Relaxed structures from a DFT study of Ti on Hf's site in HfZrO4 (Pc); polar orthorhombic phase, Hf and Zr in alternate (001) planes

They can include metastable forms, forms that only their symmetry keeps from distorting, and reference structures, such as a clean host or a free molecule. Many lattices were held, and may come from another functional. Learned potentials proposed many of the starting structures, and made any amorphous part.

A supercell with the defect (23 Hf, 96 O, 1 Ti and 24 Zr atoms, charge +1, net moment 1 μB), relaxed in HSE06:
144
Lattice="-5.2731 -10.1022 5.0861 -5.25 5.0511 -10.1482 5.2808 -5.0511 -10.1641" pbc="T T T"
Zr -0.114 -1.184 -17.765
O -1.373 -4.84 -16.487
O -1.39 0.179 -16.514
O -0.692 -2.185 -15.95
Hf -2.405 -6.135 -15.197
Hf 0.221 -3.854 -15.224
Hf -2.427 -1.173 -15.229
Ti -5.055 -9.041 -15.134
O -1.174 -4.863 -13.968
O -3.809 -0.179 -13.965
O -1.172 0.179 -13.978
O -3.809 -5.224 -13.945
O -4.571 -7.979 -13.456
O -1.922 -7.223 -13.44
O -4.544 -2.865 -13.432
O 0.741 -2.859 -13.424
O -1.907 -2.176 -13.426
Zr -2.774 -8.908 -12.685
Zr -5.386 -6.269 -12.679
Zr -0.135 -6.235 -12.678
Zr 2.518 -3.874 -12.689
Zr -2.774 -3.847 -12.663
Zr -0.134 -1.179 -12.689
Zr -2.78 1.187 -12.69
O -4.021 -10.285 -11.402
O -1.401 -9.921 -11.404
O -4.037 -5.228 -11.401
O 1.225 -5.216 -11.412
O -1.402 -4.868 -11.41
O 3.845 -4.907 -11.425
O -4.03 -0.176 -11.406
O -1.402 0.189 -11.411
O -3.358 -7.885 -10.903
O -5.979 -7.261 -10.871
O -0.716 -7.25 -10.886
O -3.346 -2.845 -10.873
O 2.003 -2.846 -10.868
O -5.982 -2.203 -10.874
O -0.692 -2.199 -10.88
O -3.358 2.223 -10.895
Hf 0.191 -8.919 -10.158
Hf 2.826 -6.229 -10.165
Hf -2.428 -11.278 -10.136
Hf -5.063 -8.928 -10.141
Hf -2.441 -6.224 -10.146
Hf -5.076 -3.876 -10.143
Hf 0.201 -3.871 -10.145
Hf -2.434 -1.172 -10.146
Hf -5.073 1.172 -10.143
O -3.8 -10.274 -8.875
O -1.167 -9.923 -8.88
O -3.816 -5.226 -8.881
O 1.475 -5.213 -8.891
O -6.461 -4.87 -8.88
O -1.169 -4.876 -8.891
O 4.145 -4.853 -8.949
O -3.816 -0.179 -8.885
O -6.453 0.175 -8.88
O -1.181 0.173 -8.886
O 0.728 -7.912 -8.364
O -1.917 -7.245 -8.361
O 3.357 -7.205 -8.352
O 0.725 -2.853 -8.368
O -1.921 -2.188 -8.356
O -1.877 -12.287 -8.326
O -4.537 -7.922 -8.345
O -7.178 -7.235 -8.35
O -4.561 -2.867 -8.345
O -7.193 -2.187 -8.341
O -4.546 2.181 -8.348
Zr -0.097 -11.29 -7.646
Zr -2.762 -8.929 -7.586
Zr 2.494 -8.895 -7.618
Zr -5.414 -6.248 -7.605
Zr -0.148 -6.241 -7.609
Zr -8.05 -3.888 -7.643
Zr -2.789 -3.862 -7.599
Zr 2.486 -3.858 -7.608
Zr -5.419 -1.186 -7.601
Zr -0.159 -1.194 -7.599
Zr -2.78 1.179 -7.605
O -4.046 -10.28 -6.315
O 1.247 -10.287 -6.333
O -1.392 -10.048 -6.318
O -9.363 -5.158 -6.268
O -4.063 -5.23 -6.325
O 1.217 -5.234 -6.335
O -6.723 -4.859 -6.32
O -1.423 -4.887 -6.332
O -4.048 -0.184 -6.324
O -1.412 0.175 -6.329
O -0.449 -12.511 -5.791
O -3.345 -7.918 -5.793
O 1.919 -7.906 -5.801
O -0.736 -7.293 -5.827
O -5.984 -7.239 -5.792
O 1.906 -2.856 -5.814
O -3.386 -2.841 -5.801
O -6.073 -2.225 -5.802
O -0.738 -2.215 -5.812
O -3.338 2.199 -5.791
O -8.726 -2.809 -5.738
Hf -5.091 -8.915 -5.064
Hf 0.191 -8.929 -5.062
Hf -7.72 -6.232 -5.053
Hf -2.456 -6.232 -5.066
Hf -5.095 -3.874 -5.059
Hf 0.179 -3.877 -5.066
Hf -2.454 -1.179 -5.063
Hf -2.49 -11.256 -5.008
O -3.82 -10.273 -3.804
O -1.179 -9.94 -3.807
O -9.092 -5.225 -3.805
O -3.83 -5.227 -3.808
O -6.464 -4.873 -3.799
O -1.194 -4.883 -3.814
O -3.823 -0.177 -3.802
O -1.185 0.176 -3.81
O -1.923 -12.276 -3.266
O -4.56 -7.921 -3.266
O -7.195 -7.235 -3.27
O -1.923 -7.237 -3.279
O -4.566 -2.865 -3.277
O 0.701 -2.867 -3.28
O -1.927 -2.183 -3.275
Zr -2.776 -8.908 -2.51
Zr -5.422 -6.237 -2.522
Zr -0.152 -6.234 -2.529
Zr -2.786 -3.866 -2.53
Zr -0.165 -1.179 -2.506
O -1.413 -9.934 -1.254
O -1.416 -4.874 -1.256
O -4.051 -10.29 -1.246
O -4.047 -5.231 -1.248
O -3.354 -7.91 -0.722
O -5.987 -7.253 -0.712
O -3.365 -2.845 -0.73
O -0.732 -2.215 -0.72
Hf -2.454 -11.29 0.001
Hf -5.093 -8.932 0.004
Hf -2.456 -6.23 0.005
O -3.832 -10.299 1.287
O -3.832 -5.228 1.274
O -4.531 -7.917 1.773
